Relaxed point defects in IrSiTe (Pbca)

Each is one defect in a periodic cell, named by the atoms that it adds and removes. Nearby atoms may have rearranged, and its site needn't be the most stable one. Unless it was free, the lattice is the bulk crystal's, which may come from another functional.

One interstitial Ir atom (Ir33Si32Te32, charge -2, atomic moments summing to 0.8 μB), loosely relaxed in r2SCAN:
97
Lattice="12.5858 0 0 6.2929 0 -11.6442 6.2929 12.5648 0" pbc="T T T"
Ir 19.346 3.037 -11.617
Si 8.562 1.691 -10.851
Si 13.501 4.843 -10.854
Si 20.012 5.126 -10.89
Si 14.778 7.982 -10.853
Si 13.538 11.102 -10.866
Si 14.77 1.69 -10.839
Si 21.088 8.014 -10.848
Si 19.826 11.124 -10.849
Ir 12.675 0.736 -10.394
Ir 15.598 3.892 -10.395
Ir 9.393 3.986 -10.399
Ir 12.656 7.045 -10.405
Ir 18.95 7.093 -10.383
Ir 15.652 10.173 -10.41
Ir 21.941 10.188 -10.394
Ir 6.394 0.648 -10.318
Te 10.175 0.06 -9.582
Te 16.448 0.054 -9.585
Te 11.842 3.201 -9.599
Te 10.166 6.394 -9.578
Te 16.443 6.354 -9.616
Te 11.862 9.493 -9.598
Te 18.155 9.523 -9.588
Te 17.981 3.102 -9.46
Te 13.311 0.066 -7.861
Te 8.685 3.189 -7.858
Te 14.973 3.208 -7.854
Te 13.294 6.361 -7.866
Te 15.013 9.499 -7.865
Te 7.019 0.051 -7.826
Te 19.587 6.353 -7.839
Te 21.304 9.495 -7.848
Ir 9.524 0.739 -7.054
Ir 15.818 0.746 -7.059
Ir 12.481 3.901 -7.075
Ir 15.801 7.046 -7.076
Ir 18.797 10.177 -7.05
Ir 6.21 3.908 -7.041
Ir 9.507 7.032 -7.047
Ir 12.504 10.165 -7.049
Si 11.634 1.693 -6.651
Si 5.35 1.688 -6.601
Si 10.352 4.823 -6.624
Si 16.666 4.845 -6.634
Si 11.629 7.977 -6.615
Si 17.919 7.99 -6.615
Si 10.385 11.119 -6.606
Si 16.679 11.118 -6.61
Si 13.535 4.58 -5.081
Si 8.515 1.436 -5.02
Si 14.798 1.421 -5.036
Si 7.247 4.564 -5.012
Si 8.485 7.713 -5.013
Si 14.779 7.718 -5.036
Si 13.526 10.852 -5.017
Si 19.814 10.86 -5.011
Ir 6.391 2.366 -4.588
Ir 12.661 2.354 -4.636
Ir 9.361 5.518 -4.578
Ir 15.652 5.528 -4.62
Ir 12.652 8.655 -4.584
Ir 18.95 8.659 -4.582
Ir 9.355 11.795 -4.576
Ir 15.649 11.792 -4.581
Te 3.928 3.065 -3.806
Te 10.182 3.061 -3.765
Te 5.574 6.208 -3.786
Te 11.863 6.201 -3.799
Te 10.149 9.339 -3.778
Te 16.445 9.341 -3.781
Te 11.859 12.478 -3.78
Te 18.147 12.488 -3.777
Te 13.605 3.313 -2.396
Te 7.019 3.068 -2.056
Te 15.017 6.228 -2.077
Te 14.995 12.464 -2.051
Te 8.723 6.195 -2.03
Te 7.007 9.347 -2.043
Te 13.299 9.336 -2.041
Te 8.692 12.503 -2.045
Ir 3.325 2.35 -1.26
Ir 12.432 5.57 -1.277
Ir 9.475 2.34 -1.237
Ir 6.214 5.531 -1.246
Ir 9.503 8.665 -1.238
Ir 15.818 8.661 -1.241
Ir 12.505 11.787 -1.244
Ir 18.766 11.812 -1.244
Si 5.387 1.421 -0.793
Si 10.389 4.52 -0.785
Si 4.121 4.557 -0.805
Si 5.346 7.719 -0.803
Si 11.617 7.735 -0.789
Si 10.366 10.87 -0.808
Si 16.661 10.858 -0.789
Si 11.535 1.389 -0.708

One interstitial Si atom (Ir32Si33Te32, charge +2), loosely relaxed in r2SCAN:
97
Lattice="12.5858 0 0 6.2929 0 -11.6442 6.2929 12.5648 0" pbc="T T T"
Si 8.469 1.662 -10.861
Si 19.821 4.84 -10.859
Si 14.757 7.999 -10.855
Si 21.057 7.999 -10.899
Si 19.822 11.13 -10.857
Si 14.762 1.687 -10.808
Si 13.524 4.826 -10.813
Si 13.522 11.121 -10.85
Ir 18.927 7.054 -10.458
Ir 6.349 0.747 -10.385
Ir 12.638 0.745 -10.386
Ir 9.349 3.882 -10.418
Ir 15.649 3.876 -10.351
Ir 12.644 7.041 -10.425
Ir 15.644 10.176 -10.412
Ir 21.934 10.179 -10.426
Te 10.133 6.35 -9.721
Te 10.14 0.055 -9.6
Te 16.431 0.068 -9.6
Te 11.863 3.206 -9.571
Te 18.162 3.215 -9.568
Te 16.416 6.357 -9.622
Te 11.852 9.495 -9.626
Te 18.149 9.512 -9.636
Te 8.717 3.069 -7.982
Te 19.466 6.514 -7.982
Te 13.318 6.374 -7.906
Te 15.004 9.502 -7.866
Te 21.289 9.563 -7.907
Te 6.986 0.052 -7.843
Te 13.284 0.087 -7.846
Te 15.031 3.218 -7.819
Ir 9.467 7.091 -7.248
Ir 15.793 7.043 -7.051
Ir 12.498 10.177 -7.07
Ir 18.795 10.185 -7.067
Ir 9.508 0.742 -7.038
Ir 15.799 0.762 -7.046
Ir 12.547 3.94 -7.018
Ir 6.268 3.953 -7.013
Si 11.631 7.992 -6.667
Si 5.34 1.688 -6.591
Si 11.629 1.714 -6.591
Si 16.687 4.869 -6.58
Si 17.847 8.059 -6.571
Si 10.381 11.128 -6.623
Si 16.673 11.114 -6.611
Si 8.455 5.052 -6.509
Si 10.77 5.239 -6.338
Si 8.526 7.632 -5.061
Si 8.471 1.406 -4.983
Si 14.767 1.417 -5.013
Si 13.553 4.546 -4.967
Si 14.756 7.717 -5.02
Si 13.527 10.836 -5.029
Si 19.828 10.838 -5.029
Si 7.066 4.511 -4.666
Ir 12.65 2.363 -4.56
Ir 15.646 5.531 -4.554
Ir 12.625 8.647 -4.6
Ir 18.96 8.633 -4.589
Ir 9.356 11.787 -4.587
Ir 15.65 11.786 -4.584
Ir 6.317 2.33 -4.549
Ir 9.276 5.397 -4.353
Te 3.831 3.045 -3.766
Te 10.122 9.307 -3.811
Te 16.434 9.347 -3.793
Te 11.854 12.445 -3.776
Te 18.162 12.46 -3.784
Te 10.152 2.961 -3.703
Te 11.84 6.201 -3.739
Te 5.518 6.259 -3.701
Te 13.283 9.348 -2.061
Te 6.986 3.039 -1.961
Te 13.277 3.046 -2.013
Te 14.993 6.204 -2.018
Te 7.003 9.348 -2.045
Te 8.712 12.477 -2.04
Te 15.003 12.473 -2.024
Te 8.706 6.193 -1.892
Ir 15.792 8.678 -1.268
Ir 3.194 2.366 -1.225
Ir 9.499 2.363 -1.191
Ir 6.198 5.507 -1.198
Ir 12.491 5.504 -1.223
Ir 9.499 8.675 -1.247
Ir 12.495 11.802 -1.238
Ir 18.797 11.806 -1.238
Si 5.303 1.407 -0.77
Si 11.617 1.419 -0.772
Si 4.076 4.563 -0.8
Si 5.328 7.735 -0.803
Si 11.616 7.732 -0.83
Si 10.375 10.858 -0.803
Si 16.677 10.86 -0.809
Si 10.382 4.543 -0.741

One interstitial Si atom (Ir32Si33Te32, charge +4), loosely relaxed in r2SCAN:
97
Lattice="12.5858 0 0 6.2929 0 -11.6442 6.2929 12.5648 0" pbc="T T T"
Si 14.799 1.683 -10.857
Si 19.863 4.862 -10.857
Si 14.779 8.009 -10.858
Si 21.086 7.992 -10.856
Si 19.853 11.121 -10.851
Si 8.498 1.69 -10.822
Si 13.564 4.847 -10.829
Si 13.558 11.123 -10.844
Ir 6.377 0.75 -10.392
Ir 12.677 0.748 -10.401
Ir 9.384 3.905 -10.402
Ir 15.681 3.891 -10.416
Ir 12.674 7.039 -10.407
Ir 18.968 7.04 -10.413
Ir 15.682 10.179 -10.402
Ir 21.973 10.172 -10.412
Te 16.459 6.366 -9.652
Te 10.171 0.067 -9.602
Te 16.46 0.057 -9.621
Te 11.889 3.208 -9.619
Te 18.189 3.204 -9.648
Te 10.168 6.367 -9.614
Te 11.892 9.499 -9.604
Te 18.186 9.497 -9.612
Te 7.031 0.063 -7.863
Te 13.3 0.056 -7.87
Te 14.981 3.141 -7.93
Te 8.779 3.217 -7.876
Te 13.304 6.371 -7.867
Te 19.617 6.393 -7.884
Te 15.038 9.521 -7.865
Te 21.332 9.498 -7.867
Ir 15.815 0.744 -7.078
Ir 9.516 0.77 -7.055
Ir 6.234 3.922 -7.081
Ir 12.543 3.893 -7.076
Ir 9.54 7.041 -7.06
Ir 15.796 7.067 -7.071
Ir 12.537 10.183 -7.061
Ir 18.831 10.182 -7.063
Si 16.517 4.878 -6.937
Si 5.353 1.641 -6.652
Si 11.65 1.698 -6.628
Si 10.465 4.886 -6.638
Si 11.653 8.003 -6.619
Si 17.937 8.01 -6.629
Si 10.409 11.113 -6.623
Si 16.708 11.137 -6.621
Si 7.673 4.345 -5.189
Si 14.705 1.347 -5.09
Si 8.547 1.438 -5.005
Si 5.287 4.51 -5.042
Si 13.555 4.562 -5.046
Si 8.535 7.744 -5.031
Si 14.809 7.76 -5.039
Si 13.567 10.863 -5.034
Si 19.856 10.877 -5.034
Ir 6.351 2.433 -4.572
Ir 12.671 2.378 -4.591
Ir 9.472 5.539 -4.574
Ir 15.718 5.497 -4.607
Ir 12.685 8.675 -4.583
Ir 18.989 8.698 -4.589
Ir 9.389 11.814 -4.588
Ir 15.676 11.824 -4.582
Te 11.943 6.225 -3.786
Te 10.182 9.36 -3.779
Te 16.458 9.389 -3.791
Te 11.892 12.474 -3.785
Te 18.183 12.486 -3.775
Te 3.723 2.925 -3.691
Te 10.213 3.06 -3.744
Te 5.593 6.439 -3.582
Te 7.015 3.067 -2
Te 13.299 3.062 -2.012
Te 8.779 6.222 -2.03
Te 15.048 6.207 -2.037
Te 7.04 9.372 -2.026
Te 13.322 9.359 -2.037
Te 8.746 12.476 -2.015
Te 15.04 12.491 -2.029
Ir 3.229 2.371 -1.198
Ir 9.527 2.386 -1.236
Ir 6.256 5.518 -1.217
Ir 12.543 5.53 -1.247
Ir 9.537 8.676 -1.237
Ir 15.822 8.669 -1.248
Ir 12.538 11.815 -1.24
Ir 18.826 11.815 -1.231
Si 5.35 1.421 -0.774
Si 11.637 1.421 -0.786
Si 4.134 4.573 -0.767
Si 10.421 4.582 -0.799
Si 11.66 7.732 -0.803
Si 5.36 7.76 -0.757
Si 10.425 10.86 -0.787
Si 16.707 10.862 -0.793

One interstitial Si atom (Ir32Si33Te32, charge +3, atomic moments summing to 0.8 μB), loosely relaxed in r2SCAN:
97
Lattice="12.5858 0 0 6.2929 0 -11.6442 6.2929 12.5648 0" pbc="T T T"
Si 8.469 1.658 -10.876
Si 19.827 4.847 -10.867
Si 14.754 7.997 -10.852
Si 21.056 7.997 -10.866
Si 14.767 1.689 -10.824
Si 13.529 4.835 -10.831
Si 13.521 11.12 -10.843
Si 19.824 11.128 -10.847
Ir 6.346 0.748 -10.388
Ir 12.642 0.747 -10.392
Ir 9.359 3.893 -10.424
Ir 15.652 3.888 -10.379
Ir 12.643 7.036 -10.409
Ir 18.931 7.049 -10.439
Ir 15.643 10.173 -10.405
Ir 21.938 10.174 -10.403
Te 10.134 6.346 -9.655
Te 10.144 0.049 -9.604
Te 16.431 0.064 -9.598
Te 11.879 3.203 -9.591
Te 18.156 3.214 -9.592
Te 16.415 6.358 -9.62
Te 11.853 9.491 -9.61
Te 18.148 9.511 -9.623
Te 8.694 2.998 -8.046
Te 19.448 6.497 -7.955
Te 13.29 0.072 -7.851
Te 13.328 6.365 -7.899
Te 15.003 9.5 -7.861
Te 21.29 9.53 -7.869
Te 6.983 0.037 -7.843
Te 15.042 3.202 -7.841
Ir 9.477 7.022 -7.114
Ir 12.497 10.167 -7.058
Ir 18.793 10.179 -7.052
Ir 9.513 0.729 -7.042
Ir 15.798 0.749 -7.048
Ir 6.238 3.922 -7.034
Ir 12.568 3.904 -7.044
Ir 15.79 7.043 -7.046
Si 5.336 1.67 -6.592
Si 11.638 1.693 -6.599
Si 8.416 4.935 -6.585
Si 16.67 4.86 -6.589
Si 11.663 7.982 -6.634
Si 17.832 8.067 -6.554
Si 10.383 11.122 -6.607
Si 16.673 11.11 -6.602
Si 10.791 5.142 -6.397
Si 8.468 1.412 -4.997
Si 14.766 1.419 -5.014
Si 13.564 4.542 -4.982
Si 8.483 7.745 -5.008
Si 14.763 7.722 -5.011
Si 13.527 10.848 -5.018
Si 19.819 10.863 -5.017
Si 7.045 4.533 -4.704
Ir 6.322 2.345 -4.555
Ir 12.651 2.373 -4.568
Ir 15.649 5.531 -4.559
Ir 12.636 8.655 -4.582
Ir 18.942 8.663 -4.566
Ir 9.355 11.798 -4.576
Ir 15.65 11.799 -4.574
Ir 9.306 5.47 -4.499
Te 3.832 3.049 -3.768
Te 10.139 9.344 -3.779
Te 16.422 9.36 -3.771
Te 11.856 12.459 -3.77
Te 18.154 12.479 -3.773
Te 10.147 3.003 -3.732
Te 11.868 6.215 -3.745
Te 5.508 6.27 -3.706
Te 6.989 3.049 -1.978
Te 13.281 3.051 -2.019
Te 8.708 6.212 -1.966
Te 14.996 6.209 -2.019
Te 6.992 9.358 -2.024
Te 13.284 9.352 -2.037
Te 8.712 12.481 -2.033
Te 15.004 12.481 -2.02
Ir 3.198 2.374 -1.229
Ir 9.497 2.375 -1.211
Ir 6.202 5.521 -1.215
Ir 12.492 5.515 -1.231
Ir 9.494 8.674 -1.242
Ir 15.789 8.672 -1.241
Ir 12.499 11.805 -1.232
Ir 18.793 11.809 -1.229
Si 5.306 1.413 -0.775
Si 11.615 1.424 -0.779
Si 4.083 4.571 -0.807
Si 10.383 4.555 -0.772
Si 5.324 7.735 -0.785
Si 11.613 7.73 -0.814
Si 10.377 10.862 -0.793
Si 16.673 10.862 -0.789

One interstitial Te atom (Ir32Si32Te33, charge +2), loosely relaxed in r2SCAN:
97
Lattice="12.5858 0 0 6.2929 0 -11.6442 6.2929 12.5648 0" pbc="T T T"
Si 8.432 1.615 -10.891
Si 14.713 1.626 -10.854
Si 13.466 4.762 -10.917
Si 14.738 7.953 -10.913
Si 20.992 7.958 -10.927
Si 13.501 11.078 -10.899
Si 19.773 11.069 -10.896
Si 19.761 4.771 -10.829
Ir 12.605 7.031 -10.561
Ir 15.62 10.127 -10.452
Ir 21.893 10.132 -10.471
Ir 6.312 0.687 -10.427
Ir 12.596 0.679 -10.437
Ir 9.295 3.818 -10.436
Ir 15.584 3.821 -10.389
Ir 18.888 6.991 -10.434
Te 10.09 6.322 -9.82
Te 11.81 3.132 -9.69
Te 11.829 9.45 -9.703
Te 18.114 9.447 -9.651
Te 10.097 0.011 -9.643
Te 16.391 0.019 -9.639
Te 18.087 3.143 -9.612
Te 16.386 6.296 -9.638
Te 13.259 6.192 -8.198
Te 8.58 3.076 -7.97
Te 21.242 9.533 -7.958
Te 6.942 0.023 -7.888
Te 13.243 0.017 -7.897
Te 14.971 3.142 -7.859
Te 19.54 6.322 -7.923
Te 14.968 9.458 -7.918
Ir 9.442 7.156 -7.341
Ir 12.498 3.74 -7.162
Ir 9.451 0.707 -7.09
Ir 15.751 0.702 -7.084
Ir 6.17 3.859 -7.06
Ir 12.488 10.131 -7.116
Ir 18.759 10.133 -7.109
Ir 15.717 7.013 -7.04
Si 17.904 7.946 -6.664
Si 11.475 8.064 -6.749
Si 10.349 11.081 -6.675
Si 16.636 11.076 -6.661
Si 5.281 1.647 -6.633
Si 11.594 1.602 -6.635
Te 10.211 4.845 -6.605
Si 16.64 4.809 -6.607
Si 13.446 6.622 -5.739
Si 8.48 7.508 -5.16
Si 13.514 10.816 -5.084
Si 19.817 10.791 -5.081
Si 8.431 1.389 -5.039
Si 14.732 1.362 -5.046
Si 13.45 4.443 -5.026
Si 7.141 4.511 -4.964
Si 15.105 7.9 -4.893
Ir 18.962 8.59 -4.65
Ir 6.29 2.315 -4.602
Ir 12.599 2.286 -4.59
Ir 15.58 5.519 -4.567
Ir 12.65 8.571 -4.64
Ir 9.343 11.738 -4.631
Ir 15.621 11.769 -4.626
Ir 9.227 5.391 -4.325
Te 10.096 9.239 -3.872
Te 3.793 3.016 -3.81
Te 5.521 6.184 -3.793
Te 11.83 12.412 -3.826
Te 18.154 12.429 -3.824
Te 10.107 2.915 -3.709
Te 16.57 9.462 -3.705
Te 11.699 6.094 -3.614
Te 6.945 2.996 -2.054
Te 7.011 9.302 -2.098
Te 13.249 9.298 -2.069
Te 8.689 12.432 -2.082
Te 14.966 12.437 -2.06
Te 13.238 3.005 -2.016
Te 14.951 6.154 -2.023
Te 8.646 6.145 -1.933
Ir 3.156 2.322 -1.265
Ir 6.149 5.455 -1.285
Ir 9.487 8.626 -1.282
Ir 15.746 8.64 -1.304
Ir 12.464 11.751 -1.285
Ir 18.768 11.76 -1.286
Ir 9.457 2.312 -1.222
Ir 12.449 5.444 -1.193
Si 5.286 7.689 -0.917
Si 5.283 1.37 -0.833
Si 11.578 1.371 -0.805
Si 4.042 4.508 -0.832
Si 10.327 4.494 -0.755
Si 11.588 7.672 -0.822
Si 10.348 10.812 -0.844
Si 16.642 10.837 -0.831

One interstitial Te atom (Ir32Si32Te33, charge +4), loosely relaxed in r2SCAN:
97
Lattice="12.5858 0 0 6.2929 0 -11.6442 6.2929 12.5648 0" pbc="T T T"
Si 8.421 1.616 -10.895
Si 14.7 1.638 -10.855
Si 13.46 4.762 -10.914
Si 14.712 7.968 -10.914
Si 20.98 7.97 -10.927
Si 13.491 11.085 -10.899
Si 19.763 11.082 -10.897
Si 19.748 4.792 -10.85
Ir 12.576 7.03 -10.522
Ir 18.874 6.999 -10.451
Ir 15.607 10.134 -10.46
Ir 21.88 10.143 -10.47
Ir 6.3 0.695 -10.429
Ir 12.582 0.697 -10.435
Ir 9.279 3.826 -10.442
Ir 15.577 3.843 -10.394
Te 10.062 6.33 -9.817
Te 11.8 3.139 -9.652
Te 16.376 6.314 -9.652
Te 11.81 9.467 -9.681
Te 18.104 9.457 -9.656
Te 10.086 0.014 -9.648
Te 16.377 0.027 -9.642
Te 18.081 3.157 -9.626
Te 13.274 6.21 -8.112
Te 8.561 3.079 -7.982
Te 21.225 9.545 -7.961
Te 6.932 0.028 -7.891
Te 13.233 0.028 -7.902
Te 14.976 3.147 -7.861
Te 19.526 6.331 -7.932
Te 14.962 9.474 -7.929
Ir 9.422 7.164 -7.341
Ir 9.437 0.723 -7.096
Ir 15.74 0.711 -7.086
Ir 12.519 3.816 -7.094
Ir 6.165 3.867 -7.07
Ir 15.72 7.019 -7.071
Ir 12.479 10.132 -7.116
Ir 18.747 10.142 -7.107
Si 17.895 7.958 -6.675
Si 11.43 8.098 -6.739
Si 10.337 11.087 -6.678
Si 16.627 11.09 -6.662
Si 11.576 1.605 -6.644
Si 5.274 1.65 -6.639
Si 16.64 4.82 -6.642
Te 10.173 4.851 -6.606
Si 13.442 6.559 -5.649
Si 8.452 7.519 -5.162
Si 13.501 10.832 -5.086
Si 19.808 10.791 -5.083
Si 14.725 1.348 -5.044
Si 8.416 1.39 -5.041
Si 13.547 4.313 -4.974
Si 7.124 4.509 -4.972
Si 15.083 7.971 -4.975
Ir 12.649 8.552 -4.661
Ir 6.277 2.321 -4.606
Ir 12.583 2.283 -4.591
Ir 15.537 5.567 -4.614
Ir 18.931 8.595 -4.644
Ir 9.335 11.737 -4.629
Ir 15.613 11.774 -4.626
Ir 9.198 5.397 -4.33
Te 10.079 9.242 -3.87
Te 3.79 3.015 -3.815
Te 5.496 6.175 -3.796
Te 11.817 12.418 -3.823
Te 18.138 12.417 -3.823
Te 10.089 2.916 -3.708
Te 16.552 9.462 -3.705
Te 11.66 6.098 -3.648
Te 6.931 3.002 -2.051
Te 6.995 9.309 -2.088
Te 13.24 9.312 -2.094
Te 8.679 12.434 -2.084
Te 14.955 12.448 -2.06
Te 13.224 2.994 -2.022
Te 14.952 6.173 -2.036
Te 8.631 6.152 -1.93
Ir 3.14 2.329 -1.271
Ir 6.134 5.461 -1.264
Ir 9.475 8.628 -1.288
Ir 15.74 8.647 -1.303
Ir 12.455 11.76 -1.285
Ir 18.755 11.767 -1.284
Ir 9.444 2.324 -1.22
Ir 12.452 5.461 -1.241
Si 5.282 7.69 -0.899
Si 5.266 1.377 -0.831
Si 11.553 1.368 -0.801
Si 4.024 4.513 -0.832
Si 10.323 4.504 -0.771
Si 11.579 7.687 -0.827
Si 10.342 10.817 -0.847
Si 16.628 10.852 -0.827

One interstitial Te atom (Ir32Si32Te33, charge -2), loosely relaxed in r2SCAN:
97
Lattice="12.5858 0 0 6.2929 0 -11.6442 6.2929 12.5648 0" pbc="T T T"
Si 8.506 1.614 -10.997
Si 13.468 4.831 -10.882
Si 19.786 4.869 -10.922
Si 14.764 7.989 -10.898
Si 21.067 7.989 -10.883
Si 13.504 11.106 -10.887
Si 19.792 11.122 -10.871
Si 14.748 1.687 -10.831
Ir 9.331 3.925 -10.576
Ir 6.371 0.736 -10.453
Ir 12.643 7.044 -10.463
Ir 12.632 0.763 -10.432
Ir 15.589 3.913 -10.438
Ir 18.944 7.043 -10.436
Ir 15.619 10.167 -10.44
Ir 21.915 10.186 -10.435
Te 10.153 0.046 -9.66
Te 18.019 3.247 -9.683
Te 10.137 6.334 -9.664
Te 16.446 0.064 -9.621
Te 11.797 3.216 -9.622
Te 16.43 6.368 -9.643
Te 11.829 9.489 -9.635
Te 18.124 9.496 -9.622
Te 8.19 2.864 -8.55
Te 13.355 6.409 -7.958
Te 6.992 0.009 -7.89
Te 13.311 0.065 -7.909
Te 15.005 3.193 -7.91
Te 19.61 6.325 -7.912
Te 14.995 9.51 -7.903
Te 21.256 9.517 -7.929
Ir 9.552 0.68 -7.118
Ir 15.798 0.744 -7.09
Ir 6.062 3.907 -7.121
Ir 12.639 3.99 -7.057
Ir 9.53 7.114 -7.134
Ir 15.812 7.058 -7.096
Ir 12.483 10.182 -7.095
Ir 18.771 10.186 -7.095
Si 11.699 1.696 -6.663
Si 11.659 8.03 -6.659
Si 17.944 7.983 -6.66
Si 10.356 11.111 -6.654
Si 5.311 1.691 -6.636
Si 16.613 4.859 -6.643
Si 16.667 11.111 -6.618
Si 10.916 5.423 -6.422
Te 9.374 3.481 -6.325
Si 14.784 1.414 -5.064
Si 7.129 4.57 -5.053
Si 8.487 7.727 -5.081
Si 14.793 7.731 -5.056
Si 13.518 10.844 -5.051
Si 19.812 10.845 -5.069
Si 8.426 1.334 -5.007
Si 13.555 4.572 -5
Ir 6.334 2.347 -4.585
Ir 12.68 2.367 -4.604
Ir 15.641 5.536 -4.598
Ir 12.676 8.658 -4.606
Ir 18.964 8.657 -4.622
Ir 9.341 11.783 -4.616
Ir 15.641 11.773 -4.581
Ir 9.297 5.581 -4.517
Te 3.856 3.059 -3.829
Te 5.54 6.226 -3.812
Te 11.858 6.232 -3.778
Te 10.16 9.333 -3.811
Te 16.457 9.334 -3.795
Te 11.839 12.451 -3.792
Te 18.151 12.469 -3.81
Te 10.215 2.992 -3.603
Te 7 3.056 -2.057
Te 13.299 3.056 -2.067
Te 14.982 6.214 -2.076
Te 7.017 9.34 -2.094
Te 13.306 9.345 -2.074
Te 8.704 12.469 -2.093
Te 8.695 6.206 -2.031
Te 14.992 12.477 -2.027
Ir 3.222 2.369 -1.316
Ir 6.197 5.521 -1.29
Ir 12.472 5.519 -1.276
Ir 9.517 8.659 -1.281
Ir 15.806 8.657 -1.277
Ir 12.481 11.796 -1.259
Ir 18.779 11.792 -1.281
Ir 9.509 2.354 -1.186
Si 4.089 4.593 -0.908
Si 5.338 1.428 -0.831
Si 11.629 1.411 -0.808
Si 10.347 4.585 -0.815
Si 5.338 7.725 -0.845
Si 11.633 7.726 -0.823
Si 10.365 10.846 -0.825
Si 16.664 10.843 -0.82

One interstitial Te atom (Ir32Si32Te33, charge +3, atomic moments summing to 0.8 μB), loosely relaxed in r2SCAN:
97
Lattice="12.5858 0 0 6.2929 0 -11.6442 6.2929 12.5648 0" pbc="T T T"
Si 8.432 1.611 -10.893
Si 14.713 1.627 -10.853
Si 13.469 4.755 -10.914
Si 14.73 7.957 -10.915
Si 20.989 7.961 -10.926
Si 13.502 11.077 -10.899
Si 19.773 11.072 -10.898
Si 19.76 4.777 -10.839
Ir 12.596 7.026 -10.542
Ir 15.62 10.125 -10.456
Ir 21.891 10.134 -10.469
Ir 6.312 0.686 -10.429
Ir 12.595 0.683 -10.437
Ir 9.294 3.817 -10.437
Ir 15.588 3.827 -10.389
Ir 18.884 6.99 -10.441
Te 10.079 6.324 -9.819
Te 11.81 3.128 -9.668
Te 18.115 9.448 -9.653
Te 11.824 9.456 -9.692
Te 10.098 0.006 -9.645
Te 16.391 0.019 -9.64
Te 18.091 3.144 -9.618
Te 16.385 6.301 -9.644
Te 13.267 6.188 -8.166
Te 8.572 3.072 -7.972
Te 21.239 9.533 -7.957
Te 6.944 0.022 -7.89
Te 13.245 0.017 -7.901
Te 14.979 3.139 -7.856
Te 19.537 6.324 -7.927
Te 14.971 9.463 -7.923
Ir 9.438 7.154 -7.339
Ir 9.452 0.712 -7.093
Ir 15.752 0.702 -7.084
Ir 12.517 3.773 -7.122
Ir 6.171 3.861 -7.065
Ir 15.717 7.012 -7.055
Ir 12.489 10.127 -7.116
Ir 18.758 10.133 -7.107
Si 17.902 7.949 -6.669
Si 11.46 8.075 -6.745
Si 10.349 11.08 -6.676
Si 16.637 11.079 -6.661
Si 5.284 1.645 -6.636
Si 11.594 1.599 -6.639
Te 10.198 4.842 -6.605
Si 16.642 4.809 -6.622
Si 13.472 6.61 -5.719
Si 8.473 7.509 -5.16
Si 13.511 10.821 -5.084
Si 19.818 10.788 -5.082
Si 8.429 1.386 -5.039
Si 14.736 1.353 -5.045
Si 13.476 4.4 -4.983
Si 7.141 4.506 -4.969
Si 15.11 7.933 -4.917
Ir 6.29 2.316 -4.605
Ir 12.6 2.284 -4.591
Ir 15.567 5.547 -4.589
Ir 12.66 8.555 -4.65
Ir 18.951 8.59 -4.647
Ir 9.345 11.733 -4.629
Ir 15.621 11.768 -4.625
Ir 9.221 5.39 -4.328
Te 10.096 9.235 -3.871
Te 3.797 3.015 -3.814
Te 5.519 6.174 -3.793
Te 11.829 12.417 -3.825
Te 18.151 12.422 -3.824
Te 10.103 2.912 -3.708
Te 16.573 9.467 -3.699
Te 11.692 6.089 -3.634
Te 6.944 2.995 -2.053
Te 7.01 9.301 -2.093
Te 13.25 9.3 -2.081
Te 8.691 12.431 -2.083
Te 14.966 12.44 -2.06
Te 13.236 2.995 -2.018
Te 14.959 6.16 -2.027
Te 8.646 6.143 -1.931
Ir 3.152 2.323 -1.267
Ir 6.148 5.455 -1.272
Ir 9.487 8.623 -1.286
Ir 15.748 8.642 -1.302
Ir 12.464 11.752 -1.287
Ir 18.768 11.759 -1.286
Ir 9.457 2.314 -1.22
Ir 12.456 5.449 -1.216
Si 5.289 7.687 -0.907
Si 5.279 1.371 -0.832
Si 11.571 1.365 -0.803
Si 4.04 4.507 -0.83
Si 10.332 4.494 -0.761
Si 11.589 7.674 -0.824
Si 10.35 10.811 -0.846
Si 16.641 10.842 -0.826
